Relaxed structures: V6GeSb

In V6GeSb, one Ge atom in 4 was replaced by Si or Zn. All runs used one cell of 32 atoms, in which the atoms and the lattice relaxed.

V6GeSb (Pm-3), relaxed in r2SCAN+D3(BJ)+SOC:
{"group": "Pm-3", "cell": {"a": 4.795}, "sites": [["Ge", "1a", 0, 0, 0], ["Sb", "1b", 0.5, 0.5, 0.5], ["V", "6f", 0, 0.5, 0.2408]]}

V6GeSb (Pm-3), relaxed in HSEsol:
{"group": "Pm-3", "cell": {"a": 4.763}, "sites": [["Ge", "1a", 0, 0, 0], ["Sb", "1b", 0.5, 0.5, 0.5], ["V", "6f", 0, 0.5, 0.2437]]}

Si substituting for Ge in V6GeSb (Pm-3), 1 in 4, relaxed in r2SCAN:
{"group": "Im-3", "cell": {"a": 9.639}, "sites": [["Ge", "6b", 0, 0, 0.5], ["Sb", "8c", 0.25, 0.25, 0.25], ["Si", "2a", 0, 0, 0], ["V", "24g", 0, 0.2467, 0.1194], ["V", "24g", 0, 0.2499, 0.3804]]}

Si substituting for Ge in V6GeSb (Pm-3), 1 in 4, relaxed in PBEsol:
{"group": "Im-3", "cell": {"a": 9.573}, "sites": [["Ge", "6b", 0, 0, 0.5], ["Sb", "8c", 0.25, 0.25, 0.25], ["Si", "2a", 0, 0, 0], ["V", "24g", 0, 0.247, 0.1188], ["V", "24g", 0, 0.25, 0.381]]}

Si substituting for Ge in V6GeSb (Pm-3), 1 in 4, relaxed in r2SCAN+D3(BJ)+SOC:
{"group": "Im-3", "cell": {"a": 9.577}, "sites": [["Ge", "6b", 0, 0, 0.5], ["Sb", "8c", 0.25, 0.25, 0.25], ["Si", "2a", 0, 0, 0], ["V", "24g", 0, 0.2466, 0.1194], ["V", "24g", 0, 0.2501, 0.3804]]}

Si substituting for Ge in V6GeSb (Pm-3), 1 in 4, relaxed in HSEsol:
{"group": "Im-3", "cell": {"a": 9.515}, "sites": [["Ge", "6b", 0, 0, 0.5], ["Sb", "8c", 0.25, 0.25, 0.25], ["Si", "2a", 0, 0, 0], ["V", "24g", 0, 0.247, 0.121], ["V", "24g", 0, 0.2498, 0.3785]]}

Si substituting for Ge in V6GeSb (Pm-3), 1 in 4, relaxed in HSE06:
{"group": "Im-3", "cell": {"a": 9.592}, "sites": [["Ge", "6b", 0, 0, 0.5], ["Sb", "8c", 0.25, 0.25, 0.25], ["Si", "2a", 0, 0, 0], ["V", "24g", 0, 0.2469, 0.1212], ["V", "24g", 0, 0.2499, 0.3784]]}

Zn substituting for Ge in V6GeSb (Pm-3), 1 in 4, relaxed in r2SCAN:
{"group": "Im-3", "cell": {"a": 9.659}, "sites": [["Ge", "6b", 0, 0, 0.5], ["Sb", "8c", 0.25, 0.25, 0.25], ["V", "24g", 0, 0.2492, 0.3783], ["V", "24g", 0, 0.2522, 0.1204], ["Zn", "2a", 0, 0, 0]]}

Zn substituting for Ge in V6GeSb (Pm-3), 1 in 4, relaxed in PBEsol:
{"group": "Im-3", "cell": {"a": 9.591}, "sites": [["Ge", "6b", 0, 0, 0.5], ["Sb", "8c", 0.25, 0.25, 0.25], ["V", "24g", 0, 0.2491, 0.3797], ["V", "24g", 0, 0.252, 0.1185], ["Zn", "2a", 0, 0, 0]]}

Zn substituting for Ge in V6GeSb (Pm-3), 1 in 4, relaxed in r2SCAN+D3(BJ)+SOC:
{"group": "Im-3", "cell": {"a": 9.596}, "sites": [["Ge", "6b", 0, 0, 0.5], ["Sb", "8c", 0.25, 0.25, 0.25], ["V", "24g", 0, 0.2489, 0.3783], ["V", "24g", 0, 0.2523, 0.1203], ["Zn", "2a", 0, 0, 0]]}

Zn substituting for Ge in V6GeSb (Pm-3), 1 in 4, relaxed in HSE06:
{"group": "Im-3", "cell": {"a": 9.616}, "sites": [["Ge", "6b", 0, 0, 0.5], ["Sb", "8c", 0.25, 0.25, 0.25], ["V", "24g", 0, 0.2491, 0.3775], ["V", "24g", 0, 0.2528, 0.1216], ["Zn", "2a", 0, 0, 0]]}
